Relaxed structures from a DFT study of the intrinsic stacking fault on (111) in a random diamond-cubic Si0.5Ge0.5 alloy

They can include metastable forms and reference structures, such as a clean host or a free molecule. Learned potentials proposed many of the starting structures, and made any amorphous part.

The alloy (72 Ge and 72 Si atoms), relaxed in r2SCAN:
144
Lattice="11.7793 -6.8008 0 0 13.6016 0 -1.9632 1.1335 19.2737" pbc="T T T"
Ge 5.885 -1.125 0.412
Ge 9.822 -1.134 0.422
Ge -0.002 2.269 0.432
Si 3.965 2.28 0.416
Si 7.853 2.306 0.401
Si 9.766 5.64 0.405
Ge 2.006 5.7 0.389
Si 5.903 5.666 0.388
Ge 7.868 9.021 0.428
Si -0.01 9.114 0.38
Ge 3.884 9.055 0.413
Si 1.953 12.431 0.385
Si 9.813 -1.112 2.845
Ge 3.928 2.24 2.829
Ge 7.856 2.244 2.819
Si -0.019 2.27 2.842
Ge 1.943 5.683 2.842
Si 5.921 5.694 2.783
Si 9.763 5.699 2.786
Si 7.819 9.04 2.849
Ge 0.037 9.063 2.807
Si 3.939 9.091 2.838
Ge 1.987 12.442 2.802
Ge 5.908 -1.154 2.875
Ge 9.788 -3.398 3.608
Si 7.881 -0.017 3.647
Ge 9.826 3.45 3.618
Si -0.031 6.794 3.632
Ge 3.965 6.819 3.614
Si 7.841 6.804 3.628
Si 2.003 10.185 3.615
Si 5.89 10.163 3.621
Ge -0.036 13.6 3.595
Si 3.933 -0.017 3.654
Ge 1.935 3.38 3.676
Ge 5.891 3.446 3.661
Ge 9.819 -3.43 6.049
Si 3.93 -0.012 6.013
Si 7.857 0.006 6.001
Si 0.001 6.784 5.988
Si 7.84 6.794 6.013
Ge 1.96 10.237 6.012
Ge 5.861 10.179 6.03
Ge -0.031 13.594 6.043
Si 2.01 3.401 6.076
Si 5.89 3.431 6.069
Ge 9.795 3.442 6.063
Ge 3.967 6.767 6.055
Si 3.922 -2.23 6.81
Ge 5.896 1.134 6.822
Ge 9.826 1.107 6.804
Si 7.81 4.57 6.841
Ge 1.944 7.921 6.806
Si 5.921 7.911 6.825
Si 9.775 7.905 6.816
Si -0.002 11.339 6.835
Ge 7.846 -2.234 6.856
Ge 1.984 1.13 6.867
Ge 0.042 4.533 6.855
Si 3.944 4.504 6.866
Ge 9.844 -5.643 9.212
Ge 3.935 -2.205 9.214
Si 5.882 1.109 9.237
Ge 9.816 1.09 9.247
Si 3.922 4.537 9.237
Si 7.802 4.551 9.201
Ge 1.949 7.884 9.246
Ge 5.904 7.897 9.22
Ge 0.027 11.347 9.228
Si 7.861 -2.218 9.26
Si 1.949 1.129 9.279
Si 0.014 4.517 9.264
Ge 7.857 -4.489 10.028
Si 9.84 -1.176 10.033
Si 5.923 -1.11 10.041
Si 0.028 2.276 10.044
Ge 3.927 2.263 10.036
Ge 7.822 2.285 10.002
Si 1.962 5.619 10.023
Si 5.871 5.633 10.039
Ge 9.772 5.655 10.023
Ge 3.923 9.084 10.018
Si 1.963 -1.099 10.064
Ge -0.003 9.063 10.101
Ge 9.864 -1.158 12.436
Si 5.885 -1.128 12.402
Si -0.01 2.232 12.42
Si 3.929 2.269 12.434
Ge 1.941 5.675 12.423
Si 5.906 5.675 12.407
Si 1.93 12.453 12.429
Ge 7.876 -4.547 12.466
Ge 7.881 2.296 12.45
Ge 9.811 5.652 12.47
Si -0.004 9.079 12.505
Ge 3.887 9.113 12.458
Si 9.86 -3.432 13.224
Si 0.012 -0.001 13.196
Ge 3.917 -0.008 13.194
Ge 7.841 -0.019 13.217
Ge 1.955 3.365 13.238
Ge 3.952 6.8 13.227
Si 7.825 6.775 13.224
Ge 5.892 -3.362 13.28
Ge 5.867 3.425 13.264
Si 9.847 3.393 13.287
Si 0.011 6.839 13.268
Si 1.916 10.23 13.274
Ge 9.821 -3.393 15.616
Ge 3.966 -0.026 15.643
Si 1.977 3.403 15.634
Si 9.85 3.389 15.649
Ge 7.787 6.795 15.623
Si 0.022 6.851 15.636
Ge 0.006 13.548 15.598
Ge 7.867 0.037 15.658
Si 5.885 3.381 15.666
Ge 3.915 6.829 15.673
Si 1.957 10.206 15.651
Si 5.855 10.196 15.685
Ge 1.965 1.146 16.43
Si 5.898 1.16 16.431
Si 9.856 1.156 16.411
Ge 0.039 4.57 16.417
Ge 9.805 7.91 16.434
Si 3.911 11.302 16.428
Ge 7.819 -2.27 16.489
Ge 3.931 4.512 16.49
Ge 7.857 4.491 16.48
Si 1.945 7.971 16.455
Si 5.868 7.964 16.478
Si 0.009 11.295 16.453
Ge 5.888 1.186 18.844
Ge 9.832 1.184 18.828
Si 2.009 7.931 18.849
Si -0.033 11.342 18.843
Ge 3.92 11.318 18.841
Si 7.853 -2.275 18.904
Ge 1.924 1.153 18.884
Ge 0.044 4.529 18.874
Si 3.935 4.54 18.917
Si 7.839 4.538 18.911
Si 5.887 7.891 18.859
Ge 9.788 7.885 18.896

The alloy (72 Ge and 72 Si atoms), relaxed in r2SCAN:
144
Lattice="11.7793 -6.8008 0 0 13.6016 0 0 -2.2669 19.2731" pbc="T T T"
Ge 7.863 -4.543 0.401
Ge 11.764 -4.493 0.439
Ge 1.972 -1.185 0.428
Si 5.904 -1.149 0.399
Si 9.819 -1.149 0.387
Ge 3.968 2.286 0.412
Si 7.877 2.28 0.424
Si 11.764 2.287 0.4
Ge 9.768 5.631 0.42
Si 1.994 5.713 0.393
Ge 5.88 5.69 0.397
Si 3.888 9.047 0.366
Ge 5.893 -1.167 2.816
Ge 9.823 -1.16 2.809
Si 1.943 -1.141 2.839
Si 7.89 2.291 2.806
Si 11.738 2.306 2.783
Si 9.772 5.644 2.845
Ge 2.005 5.666 2.815
Si 5.904 5.7 2.829
Ge 3.944 9.049 2.789
Ge 7.866 -4.554 2.869
Si 11.772 -4.509 2.858
Ge 3.904 2.276 2.859
Ge 11.75 -6.802 3.598
Si 5.892 -3.419 3.649
Si 1.931 3.395 3.64
Ge 5.928 3.424 3.613
Si 9.812 3.408 3.629
Si 3.969 6.792 3.612
Si 7.85 6.767 3.628
Ge 0.01 6.854 3.61
Ge 1.931 10.199 3.608
Si 9.838 -3.416 3.651
Ge 3.899 -0.031 3.675
Ge 7.855 0.037 3.657
Si 5.89 -3.412 6.011
Si 9.815 -3.392 6.004
Ge 0.003 -0.031 6.042
Si 1.962 3.387 5.993
Si 9.807 3.397 6.013
Ge 3.925 6.84 6.01
Ge 7.822 6.781 6.034
Si 3.973 -0.002 6.075
Si 7.852 0.027 6.067
Ge 11.757 0.044 6.057
Ge 5.93 3.371 6.054
Ge 1.933 10.194 6.052
Ge 7.855 -2.265 6.825
Si 9.772 1.173 6.838
Ge 0.006 4.511 6.802
Ge 3.907 4.525 6.807
Si 7.884 4.513 6.825
Si 11.74 4.508 6.82
Si 1.959 7.939 6.834
Si 5.884 7.975 6.813
Ge 9.809 -5.634 6.854
Ge 3.947 -2.269 6.871
Ge 2.004 1.133 6.853
Si 5.906 1.106 6.862
Si 7.843 -2.291 9.239
Ge 11.778 -2.308 9.244
Si 5.885 1.138 9.234
Si 9.764 1.152 9.199
Ge 3.912 4.485 9.246
Ge 7.867 4.497 9.22
Ge 1.989 7.946 9.227
Ge 5.898 7.999 9.216
Ge 0.029 11.36 9.216
Si 9.824 -5.619 9.258
Si 3.912 -2.271 9.281
Si 1.976 1.117 9.263
Si 7.888 -4.512 10.041
Si 1.993 -1.125 10.047
Ge 5.89 -1.137 10.037
Ge 9.785 -1.115 10.001
Si 0.024 2.225 10.03
Si 3.926 2.217 10.023
Si 7.834 2.231 10.04
Ge 11.735 2.252 10.026
Ge 5.887 5.683 10.018
Ge 9.82 5.711 10.029
Ge 1.96 5.662 10.098
Si 3.925 9.101 10.065
Si 7.853 -4.529 12.401
Si 1.956 -1.171 12.424
Si 5.892 -1.133 12.435
Ge 9.846 -1.105 12.447
Ge 0.046 2.241 12.432
Ge 3.905 2.271 12.424
Si 7.869 2.271 12.41
Si 3.894 9.051 12.429
Ge 11.776 2.247 12.474
Si 1.96 5.677 12.5
Ge 5.851 5.711 12.458
Ge 9.839 5.653 12.467
Ge 5.884 -3.41 13.189
Ge 9.806 -3.417 13.219
Si 0.045 -0.032 13.219
Ge 3.918 -0.037 13.248
Ge 5.914 3.399 13.23
Si 9.789 3.374 13.226
Si 1.976 10.196 13.202
Ge 7.831 0.019 13.263
Si 1.971 3.439 13.261
Si 0.033 6.787 13.289
Si 3.879 6.83 13.271
Ge 7.854 6.84 13.279
Ge 5.934 -3.426 15.636
Ge 0.008 0.011 15.608
Si 3.942 0.002 15.648
Ge 9.752 3.395 15.626
Si 1.977 3.453 15.626
Si 3.916 6.806 15.646
Ge 1.969 10.143 15.607
Ge 9.831 -3.359 15.661
Si 7.85 -0.028 15.663
Ge 5.875 3.43 15.677
Si 0.036 6.781 15.653
Si 7.814 6.801 15.681
Ge 3.935 -2.262 16.431
Si 7.86 -2.245 16.448
Ge 1.998 1.179 16.414
Ge 11.77 4.516 16.43
Si 0.041 4.552 16.434
Si 3.896 4.571 16.446
Si 5.868 7.905 16.427
Ge 9.784 -5.668 16.476
Ge 5.905 1.111 16.489
Ge 9.822 1.084 16.467
Si 7.831 4.57 16.472
Si 1.969 7.889 16.462
Si 7.847 4.537 18.848
Si 3.903 4.556 18.839
Ge 5.848 7.931 18.844
Si 9.808 -5.639 18.888
Ge 3.957 -2.286 18.882
Ge 7.857 -2.261 18.873
Si 5.943 1.133 18.908
Si 9.813 1.096 18.888
Ge 1.983 1.19 18.87
Ge 0.004 4.542 18.866
Ge 11.768 4.529 18.888
Si 1.943 7.889 18.858

The alloy (72 Ge and 72 Si atoms), relaxed in r2SCAN:
144
Lattice="11.7793 -6.8008 0 0 13.6016 0 1.9632 1.1335 19.2735" pbc="T T T"
Ge 11.757 -4.541 0.439
Si 5.891 -1.143 0.389
Ge 9.812 -1.143 0.396
Ge 3.974 2.274 0.448
Si 7.865 2.292 0.397
Si 11.768 2.306 0.382
Si 9.794 5.635 0.411
Ge 1.998 5.727 0.431
Ge 5.893 5.683 0.354
Ge 7.867 9.048 0.426
Si 3.89 9.061 0.376
Si 1.948 12.419 0.418
Ge 5.919 -1.154 2.803
Ge 7.851 2.241 2.817
Ge 11.783 2.246 2.806
Ge 5.86 5.681 2.821
Si 9.842 5.686 2.796
Ge 3.956 9.054 2.804
Si 7.872 9.089 2.847
Si 1.92 12.492 2.793
Si 11.745 -4.555 2.857
Ge 9.833 -1.15 2.865
Si 3.911 2.271 2.853
Si 1.962 5.699 2.851
Si 9.817 -3.433 3.631
Ge 3.895 -0.002 3.602
Si 11.804 -0.012 3.643
Ge 1.938 3.408 3.607
Si 3.896 6.792 3.641
Ge 7.883 6.814 3.612
Si 11.77 6.802 3.621
Ge 1.971 10.245 3.621
Si 5.927 10.184 3.603
Si 7.862 -0.013 3.653
Ge 5.864 3.383 3.677
Ge 9.815 3.438 3.661
Ge 9.786 -3.419 6.035
Ge 3.895 -0.007 6.047
Si 7.856 -0.01 6.012
Si 11.78 0.008 5.999
Ge 1.966 3.373 6.049
Si 3.928 6.783 5.994
Si 11.766 6.794 6.008
Ge 5.884 10.235 6.005
Si 5.938 3.404 6.077
Si 9.814 3.426 6.069
Ge 7.888 6.765 6.053
Ge 1.94 10.24 6.065
Si 7.844 -2.229 6.808
Si 1.92 1.105 6.815
Ge 9.82 1.134 6.827
Si 11.733 4.57 6.839
Ge 1.97 7.905 6.804
Ge 5.869 7.922 6.809
Si 9.843 7.91 6.82
Si 3.922 11.337 6.833
Ge 11.771 -2.233 6.857
Ge 5.91 1.133 6.866
Ge 3.968 4.532 6.859
Si 7.87 4.504 6.869
Ge 7.859 -2.204 9.212
Si 9.808 1.109 9.242
Ge 1.99 1.159 9.211
Si 7.849 4.537 9.238
Si 11.726 4.552 9.2
Ge 1.963 7.89 9.246
Ge 5.875 7.884 9.249
Ge 9.829 7.897 9.217
Ge 3.952 11.346 9.226
Si 11.786 -2.217 9.26
Si 5.875 1.13 9.277
Si 3.94 4.517 9.267
Ge 11.783 -4.489 10.027
Si 9.849 -1.111 10.042
Si 3.956 2.275 10.044
Ge 7.854 2.264 10.039
Ge 11.751 2.286 10.002
Si 1.988 5.625 10.033
Si 5.891 5.618 10.028
Si 9.798 5.634 10.04
Ge 7.85 9.084 10.017
Ge 1.92 12.455 10.022
Si 5.889 -1.098 10.06
Ge 3.923 9.063 10.1
Si 5.858 -1.148 12.423
Si 9.814 -1.128 12.403
Si 3.919 2.23 12.42
Si 7.855 2.269 12.437
Ge 11.813 2.297 12.448
Ge 2.012 5.642 12.434
Ge 5.872 5.673 12.429
Si 9.834 5.676 12.407
Ge 11.804 -4.546 12.466
Si 3.925 9.08 12.504
Ge 7.815 9.114 12.458
Ge 1.962 12.452 12.47
Si 3.942 -0.004 13.198
Ge 7.842 -0.009 13.192
Ge 11.769 -0.017 13.217
Si 2.01 3.369 13.221
Ge 5.879 3.361 13.248
Ge 7.881 6.803 13.234
Si 11.754 6.776 13.222
Ge 9.818 -3.362 13.281
Ge 9.797 3.423 13.258
Si 3.937 6.838 13.263
Si 1.997 10.194 13.29
Si 5.843 10.234 13.27
Ge 3.935 -0.057 15.601
Ge 7.89 -0.028 15.64
Ge 1.973 3.408 15.613
Si 5.898 3.398 15.648
Ge 11.716 6.795 15.62
Si 3.943 6.851 15.629
Si 5.881 10.212 15.645
Si 9.78 -3.404 15.684
Ge 11.793 0.038 15.659
Si 9.815 3.377 15.657
Ge 7.844 6.834 15.683
Si 2.001 10.191 15.653
Si 7.835 -2.299 16.433
Ge 1.956 1.109 16.426
Ge 5.892 1.139 16.447
Si 9.82 1.158 16.43
Ge 3.961 4.577 16.43
Si 2.005 7.956 16.414
Si 5.861 7.977 16.439
Ge 11.748 -2.271 16.476
Ge 7.861 4.506 16.475
Ge 11.784 4.491 16.475
Si 9.805 7.969 16.484
Si 3.936 11.296 16.468
Ge 9.782 1.163 18.845
Ge 1.968 7.984 18.833
Si 5.897 7.981 18.826
Ge 7.821 -2.271 18.851
Si 11.775 -2.276 18.886
Ge 5.874 1.096 18.906
Si 7.891 4.526 18.889
Si 11.774 4.533 18.904
Ge 3.942 4.554 18.891
Si 9.855 7.92 18.867
Si 3.912 11.326 18.869
Ge 1.952 14.682 18.883

The alloy (72 Ge and 72 Si atoms), relaxed in r2SCAN:
144
Lattice="11.7793 -6.8008 0 0 13.6016 0 0 -2.2669 19.2752" pbc="T T T"
Si 1.994 7.958 0.338
Ge 9.769 -5.675 0.413
Si 3.901 -2.288 0.368
Ge 7.861 -2.263 0.372
Ge 11.749 -2.264 0.419
Ge 1.969 1.12 0.43
Si 5.907 1.163 0.377
Si 9.823 1.189 0.366
Si 7.876 4.531 0.385
Si 11.776 4.475 0.391
Ge 3.957 4.569 0.362
Ge 5.877 7.894 0.39
Si 9.777 -5.659 2.834
Ge 3.945 -2.286 2.788
Ge 7.858 -2.315 2.839
Si 11.761 -2.32 2.841
Ge 5.895 1.145 2.781
Si 1.947 1.159 2.84
Ge 9.819 1.177 2.784
Si 11.748 4.524 2.774
Ge 3.903 4.564 2.825
Si 7.898 4.578 2.781
Ge 1.999 7.914 2.754
Si 5.9 7.916 2.821
Ge 11.756 -6.804 3.577
Si 5.887 -3.452 3.626
Si 9.832 -3.438 3.632
Si 1.938 3.39 3.616
Ge 5.938 3.44 3.598
Si 9.816 3.447 3.616
Ge 0.007 6.765 3.6
Si 3.959 6.829 3.603
Si 7.85 6.808 3.591
Ge 1.925 10.205 3.597
Ge 3.906 0.019 3.65
Ge 7.857 -0.004 3.661
Si 5.894 -3.416 6.01
Si 9.815 -3.402 6.007
Ge 0.003 -0.035 6.041
Si 1.964 3.381 5.992
Si 9.805 3.408 6.015
Ge 3.919 6.847 6.017
Ge 7.821 6.787 6.022
Si 3.977 0.004 6.071
Si 7.852 0.022 6.082
Ge 11.758 0.033 6.062
Ge 5.928 3.372 6.054
Ge 1.931 10.199 6.054
Ge 7.857 -2.272 6.839
Si 9.773 1.174 6.836
Ge 0.006 4.501 6.814
Ge 3.904 4.526 6.813
Si 7.88 4.519 6.825
Si 11.738 4.508 6.831
Si 1.954 7.941 6.841
Si 5.884 7.974 6.82
Ge 9.809 -5.64 6.862
Ge 3.951 -2.266 6.868
Ge 2.006 1.129 6.859
Si 5.907 1.107 6.869
Si 5.885 1.14 9.239
Si 9.766 1.155 9.199
Ge 7.865 4.502 9.221
Ge 1.986 7.949 9.234
Ge 5.899 7.998 9.222
Ge 0.028 11.362 9.225
Si 9.824 -5.622 9.265
Si 3.914 -2.268 9.28
Si 7.844 -2.293 9.251
Ge 11.778 -2.313 9.255
Si 1.976 1.115 9.268
Ge 3.911 4.486 9.253
Ge 5.891 -1.134 10.043
Ge 9.786 -1.112 10.006
Si 0.024 2.222 10.037
Si 3.925 2.219 10.028
Si 7.835 2.236 10.039
Ge 11.734 2.255 10.034
Ge 5.885 5.685 10.025
Ge 9.818 5.712 10.036
Si 7.888 -4.513 10.05
Si 1.995 -1.124 10.051
Ge 1.958 5.664 10.104
Si 3.926 9.105 10.065
Si 7.851 -4.531 12.41
Si 1.957 -1.17 12.427
Si 5.892 -1.131 12.441
Ge 0.047 2.24 12.439
Ge 3.905 2.273 12.43
Si 7.871 2.276 12.409
Si 3.894 9.055 12.43
Ge 9.847 -1.104 12.454
Ge 11.775 2.251 12.482
Si 1.96 5.679 12.507
Ge 5.85 5.712 12.465
Ge 9.838 5.654 12.472
Ge 5.882 -3.41 13.197
Ge 9.806 -3.419 13.224
Si 0.044 -0.036 13.224
Ge 5.916 3.399 13.236
Si 9.788 3.376 13.233
Si 1.978 10.198 13.206
Ge 3.919 -0.037 13.252
Ge 7.832 0.024 13.264
Si 1.971 3.438 13.268
Si 0.033 6.79 13.297
Si 3.878 6.833 13.273
Ge 7.854 6.836 13.289
Ge 5.929 -3.427 15.647
Ge 0.006 0.001 15.613
Si 1.978 3.449 15.634
Ge 9.752 3.395 15.632
Si 3.914 6.809 15.648
Ge 1.971 10.146 15.61
Ge 9.83 -3.366 15.667
Si 3.941 0.002 15.651
Si 7.852 -0.022 15.664
Ge 5.878 3.427 15.682
Si 0.037 6.784 15.662
Si 7.814 6.793 15.693
Ge 3.931 -2.257 16.438
Si 7.861 -2.241 16.435
Ge 1.993 1.172 16.415
Si 0.038 4.55 16.429
Ge 11.772 4.509 16.438
Si 3.901 4.573 16.439
Si 5.868 7.901 16.429
Ge 9.785 -5.675 16.477
Ge 5.904 1.111 16.488
Ge 9.823 1.09 16.47
Si 7.831 4.563 16.485
Si 1.971 7.896 16.466
Ge 7.871 -2.212 18.835
Si 7.838 4.494 18.848
Ge 0.006 4.582 18.837
Si 3.9 4.56 18.808
Si 1.959 7.935 18.846
Ge 5.857 7.929 18.825
Si 9.811 -5.682 18.868
Ge 3.965 -2.282 18.877
Ge 1.966 1.137 18.852
Si 5.93 1.132 18.893
Si 9.819 1.144 18.877
Ge 11.767 4.48 18.883

The alloy (72 Ge and 72 Si atoms), relaxed in r2SCAN:
144
Lattice="11.7793 -6.8008 0 0 13.6016 0 1.9632 1.1335 19.2746" pbc="T T T"
Ge 7.861 -2.259 0.362
Ge 11.743 -2.251 0.414
Ge 1.956 1.113 0.422
Si 5.912 1.167 0.388
Si 9.826 1.18 0.381
Si 7.871 4.524 0.378
Si 11.778 4.488 0.4
Ge 3.967 4.568 0.358
Ge 5.87 7.895 0.39
Ge 9.783 7.927 0.411
Si 1.987 7.955 0.36
Si 3.896 11.31 0.352
Ge 7.858 -2.288 2.827
Si 11.736 -2.265 2.835
Si 1.92 1.121 2.828
Ge 5.926 1.132 2.801
Ge 9.822 1.11 2.805
Ge 3.94 4.571 2.818
Si 7.873 4.554 2.766
Si 11.768 4.575 2.785
Ge 1.955 7.897 2.788
Si 5.87 7.938 2.819
Si 9.844 7.95 2.832
Ge 3.938 11.306 2.763
Si 9.834 -3.421 3.611
Ge 3.902 0.008 3.599
Si 7.861 -0.019 3.638
Si 11.774 -0.042 3.619
Ge 1.93 3.396 3.598
Ge 5.946 3.431 3.65
Ge 9.82 3.438 3.632
Si 3.947 6.827 3.626
Ge 7.863 6.812 3.584
Si 11.769 6.802 3.616
Ge 1.92 10.214 3.604
Si 5.887 10.17 3.588
Ge 9.791 -3.416 6.034
Si 7.864 -0.009 6.016
Si 11.777 0.002 5.997
Si 3.931 6.789 5.997
Ge 7.88 6.764 6.048
Si 11.767 6.795 6.018
Ge 5.878 10.234 6.007
Ge 3.902 -0.004 6.056
Ge 1.968 3.372 6.054
Si 5.953 3.41 6.072
Si 9.813 3.428 6.064
Ge 1.932 10.237 6.065
Si 7.844 -2.23 6.809
Si 1.923 1.105 6.826
Ge 9.824 1.136 6.835
Si 11.73 4.57 6.846
Ge 1.967 7.903 6.807
Ge 5.869 7.924 6.826
Si 9.839 7.911 6.818
Si 3.917 11.337 6.836
Ge 11.774 -2.233 6.868
Ge 5.918 1.139 6.87
Ge 3.977 4.533 6.855
Si 7.875 4.507 6.878
Ge 7.858 -2.206 9.214
Si 9.809 1.109 9.249
Ge 1.99 1.158 9.221
Si 7.851 4.539 9.246
Si 11.724 4.551 9.206
Ge 1.96 7.887 9.249
Ge 9.825 7.897 9.217
Ge 3.948 11.346 9.23
Si 11.787 -2.219 9.269
Si 5.878 1.133 9.281
Si 3.943 4.516 9.266
Ge 5.876 7.885 9.262
Ge 11.779 -4.493 10.03
Si 9.847 -1.113 10.047
Si 3.957 2.275 10.048
Ge 7.854 2.264 10.046
Ge 11.749 2.285 10.009
Si 1.988 5.622 10.035
Si 5.89 5.617 10.033
Si 9.796 5.635 10.046
Ge 7.849 9.085 10.026
Ge 1.916 12.454 10.032
Si 5.887 -1.099 10.062
Ge 3.919 9.061 10.103
Si 5.857 -1.147 12.427
Si 9.812 -1.13 12.408
Si 3.92 2.229 12.424
Si 7.856 2.269 12.444
Ge 2.011 5.64 12.437
Ge 5.869 5.673 12.434
Si 9.832 5.677 12.413
Ge 11.8 -4.55 12.469
Ge 11.811 2.294 12.455
Si 3.921 9.078 12.507
Ge 7.813 9.113 12.466
Ge 1.958 12.451 12.481
Si 3.943 -0.004 13.204
Ge 7.845 -0.009 13.198
Ge 11.769 -0.02 13.223
Si 2.009 3.366 13.22
Ge 7.879 6.803 13.242
Si 11.75 6.776 13.233
Ge 9.819 -3.364 13.288
Ge 5.881 3.364 13.252
Ge 9.798 3.426 13.265
Si 3.935 6.838 13.269
Si 1.996 10.192 13.296
Si 5.84 10.234 13.272
Ge 3.939 -0.056 15.609
Ge 7.893 -0.024 15.648
Ge 1.972 3.405 15.609
Ge 11.714 6.794 15.633
Si 3.941 6.851 15.635
Si 5.876 10.211 15.648
Si 9.78 -3.407 15.692
Ge 11.793 0.036 15.666
Si 5.903 3.404 15.65
Si 9.82 3.381 15.664
Ge 7.841 6.832 15.691
Si 2 10.187 15.659
Si 7.832 -2.3 16.425
Ge 1.956 1.108 16.422
Ge 5.897 1.147 16.443
Si 9.826 1.163 16.433
Ge 3.957 4.573 16.422
Si 2.001 7.954 16.424
Si 5.86 7.976 16.443
Ge 11.75 -2.275 16.474
Ge 7.867 4.509 16.481
Ge 11.79 4.489 16.481
Si 9.797 7.965 16.493
Si 3.932 11.295 16.468
Ge 7.82 -2.274 18.819
Ge 9.835 1.192 18.832
Ge 1.968 7.988 18.83
Si 5.857 7.962 18.812
Si 11.776 -2.281 18.866
Ge 5.929 1.122 18.882
Ge 3.927 4.54 18.863
Si 7.893 4.528 18.882
Si 11.786 4.541 18.894
Si 9.803 7.896 18.859
Si 3.915 11.331 18.85
Ge 1.95 14.68 18.858

The alloy (72 Ge and 72 Si atoms), relaxed in r2SCAN:
144
Lattice="11.7793 -6.8008 0 0 13.6016 0 -1.9632 1.1335 19.2739" pbc="T T T"
Ge 7.855 -2.256 0.362
Ge 1.971 1.119 0.434
Si 5.905 1.167 0.401
Si 9.824 1.175 0.375
Ge -0.023 4.545 0.412
Si 7.866 4.534 0.387
Ge 3.964 4.563 0.35
Ge 5.884 7.897 0.389
Ge 9.77 7.917 0.404
Si 1.985 7.963 0.355
Si 0.007 11.277 0.386
Si 3.894 11.316 0.37
Ge 7.818 -2.265 2.823
Si 1.979 1.124 2.846
Ge 5.887 1.117 2.819
Ge 9.808 1.101 2.796
Si 0.001 4.542 2.829
Ge 3.941 4.545 2.804
Si 7.864 4.589 2.781
Si 5.931 7.945 2.816
Si 9.792 7.911 2.819
Ge 1.936 7.954 2.781
Si 0.024 11.318 2.766
Ge 3.908 11.325 2.794
Ge 9.83 -3.422 3.603
Si 3.904 0 3.629
Si 7.842 -0.01 3.632
Ge 9.82 3.438 3.585
Si 0 6.767 3.609
Ge 3.958 6.838 3.61
Si 7.858 6.811 3.623
Si 1.929 10.217 3.589
Si 5.872 10.171 3.599
Ge -0.002 13.584 3.579
Ge 1.953 3.391 3.652
Ge 5.938 3.428 3.652
Si 3.933 -0.009 6.012
Si 7.849 0.005 6.003
Si 0.004 6.779 5.985
Si 7.84 6.798 6.022
Ge 1.947 10.241 6.007
Ge 5.855 10.184 6.024
Ge -0.027 13.591 6.045
Ge 9.824 -3.434 6.057
Si 2.013 3.404 6.074
Si 5.896 3.427 6.077
Ge 9.792 3.441 6.054
Ge 3.955 6.775 6.063
Si 3.915 -2.228 6.809
Ge 5.894 1.134 6.84
Ge 9.824 1.104 6.799
Si 7.812 4.571 6.849
Ge 1.935 7.927 6.819
Si 5.915 7.915 6.826
Si 9.778 7.903 6.827
Si -0.011 11.339 6.843
Ge 7.844 -2.236 6.857
Ge 1.987 1.133 6.871
Ge 0.046 4.532 6.867
Si 3.946 4.507 6.866
Ge 9.847 -5.645 9.223
Ge 3.932 -2.205 9.214
Ge 9.816 1.089 9.244
Si 3.924 4.538 9.238
Si 7.804 4.552 9.209
Ge 5.903 7.899 9.221
Ge 0.022 11.347 9.235
Si 7.861 -2.221 9.262
Si 1.95 1.131 9.282
Si 5.881 1.108 9.251
Si 0.016 4.516 9.273
Ge 1.946 7.887 9.257
Ge 7.857 -4.492 10.032
Si 9.841 -1.177 10.034
Si 5.923 -1.115 10.045
Ge 3.928 2.264 10.043
Ge 7.825 2.284 10.007
Si 1.965 5.618 10.03
Si 5.872 5.635 10.042
Ge 9.773 5.653 10.038
Ge 3.924 9.084 10.023
Si 1.962 -1.099 10.065
Si 0.032 2.275 10.052
Ge -0.006 9.063 10.105
Ge 9.862 -1.159 12.437
Si 5.887 -1.131 12.406
Si -0.007 2.23 12.427
Si 3.929 2.269 12.44
Ge 1.944 5.673 12.43
Si 5.907 5.677 12.412
Si 1.932 12.454 12.429
Ge 7.886 2.294 12.454
Ge 9.814 5.651 12.485
Si -0.005 9.078 12.508
Ge 3.888 9.112 12.464
Ge 7.875 9.053 12.471
Si 9.859 -3.434 13.222
Si 0.016 -0.002 13.206
Ge 3.919 -0.009 13.196
Ge 7.84 -0.02 13.225
Ge 3.951 6.801 13.239
Si 7.825 6.776 13.234
Ge 5.891 -3.363 13.288
Ge 1.955 3.364 13.25
Ge 5.87 3.425 13.261
Si 9.847 3.391 13.298
Si 0.008 6.838 13.268
Si 1.914 10.232 13.271
Ge 9.82 -3.396 15.612
Ge 3.965 -0.024 15.644
Si 1.977 3.403 15.649
Ge 7.789 6.795 15.634
Si 0.014 6.851 15.635
Si 1.95 10.209 15.645
Ge 0.011 13.548 15.61
Ge 7.863 0.036 15.669
Si 5.891 3.381 15.66
Si 9.85 3.387 15.662
Ge 3.91 6.83 15.687
Si 5.85 10.197 15.693
Ge 1.972 1.145 16.44
Si 5.895 1.165 16.434
Si 9.854 1.152 16.423
Ge 0.03 4.571 16.414
Ge 9.811 7.911 16.434
Si 1.933 7.976 16.449
Si 3.901 11.303 16.426
Ge 7.821 -2.273 16.483
Ge 3.942 4.508 16.484
Ge 7.859 4.49 16.483
Si 5.867 7.964 16.479
Si 0.009 11.296 16.46
Ge 5.902 1.195 18.832
Ge 9.824 1.185 18.827
Si 5.874 7.894 18.837
Si 1.935 7.965 18.823
Si -0.002 11.333 18.837
Ge 3.888 11.331 18.823
Si 7.849 -2.281 18.877
Ge 2.004 1.12 18.879
Ge 0.005 4.536 18.851
Si 3.968 4.528 18.887
Si 7.855 4.541 18.897
Ge 9.809 7.88 18.876
